Relaxed structures: Ti2Al2C3

Shear strain was applied to Ti2Al2C3 between [001] and [010]. The strain is the decrease of the right angle between them, in hundredths of a radian. Indices refer to the conventional cell of the ordered crystal (C2/m). Only the atoms relaxed in the strained cells.

Ti2Al2C3 (C2/m), +2.25% shear strain between [001] and [010], relaxed in r2SCAN (VASP):
{"group": "P-1", "cell": {"a": 3.092, "b": 5.174, "c": 5.348, "alpha": 103.9, "beta": 106.48, "gamma": 91.29}, "sites": [["Al", "2i", 0.1498, 0.3523, 0.2927], ["C", "1a", 0, 0, 0], ["C", "2i", 0.2382, 0.7444, 0.4806], ["Ti", "2i", 0.3826, 0.1176, 0.7539]]}

Ti2Al2C3 (C2/m), +2.25% shear strain between [001] and [010], relaxed in PBEsol (GPAW):
{"group": "P-1", "cell": {"a": 3.073, "b": 5.161, "c": 5.313, "alpha": 103.06, "beta": 106.49, "gamma": 91.29}, "sites": [["Al", "2i", 0.1483, 0.3548, 0.2872], ["C", "1a", 0, 0, 0], ["C", "2i", 0.238, 0.7458, 0.4824], ["Ti", "2i", 0.3809, 0.1146, 0.7519]]}

Ti2Al2C3 (C2/m), +4.5% shear strain between [001] and [010], relaxed in r2SCAN (VASP):
{"group": "P-1", "cell": {"a": 3.092, "b": 5.175, "c": 5.34, "alpha": 103.54, "beta": 106.18, "gamma": 92.58}, "sites": [["Al", "2i", 0.153, 0.3524, 0.2921], ["C", "1a", 0, 0, 0], ["C", "2i", 0.2364, 0.7444, 0.4813], ["Ti", "2i", 0.3883, 0.1177, 0.7539]]}

Ti2Al2C3 (C2/m), +4.5% shear strain between [001] and [010], relaxed in PBEsol (GPAW):
{"group": "P-1", "cell": {"a": 3.074, "b": 5.162, "c": 5.305, "alpha": 102.7, "beta": 106.21, "gamma": 92.58}, "sites": [["Al", "2i", 0.1527, 0.3548, 0.2864], ["C", "1a", 0, 0, 0], ["C", "2i", 0.2351, 0.7458, 0.483], ["Ti", "2i", 0.3857, 0.1147, 0.7518]]}

Ti2Al2C3 (C2/m), +6.75% shear strain between [001] and [010], relaxed in r2SCAN (VASP):
{"group": "P-1", "cell": {"a": 3.093, "b": 5.177, "c": 5.332, "alpha": 103.18, "beta": 105.89, "gamma": 93.87}, "sites": [["Al", "2i", 0.1563, 0.3524, 0.2912], ["C", "1a", 0, 0, 0], ["C", "2i", 0.2348, 0.7444, 0.4823], ["Ti", "2i", 0.394, 0.1178, 0.7538]]}

Ti2Al2C3 (C2/m), +6.75% shear strain between [001] and [010], relaxed in PBEsol (GPAW):
{"group": "P-1", "cell": {"a": 3.075, "b": 5.164, "c": 5.297, "alpha": 102.34, "beta": 105.92, "gamma": 93.87}, "sites": [["Al", "2i", 0.1572, 0.3548, 0.2854], ["C", "1a", 0, 0, 0], ["C", "2i", 0.2321, 0.7457, 0.4836], ["Ti", "2i", 0.3905, 0.1147, 0.7516]]}
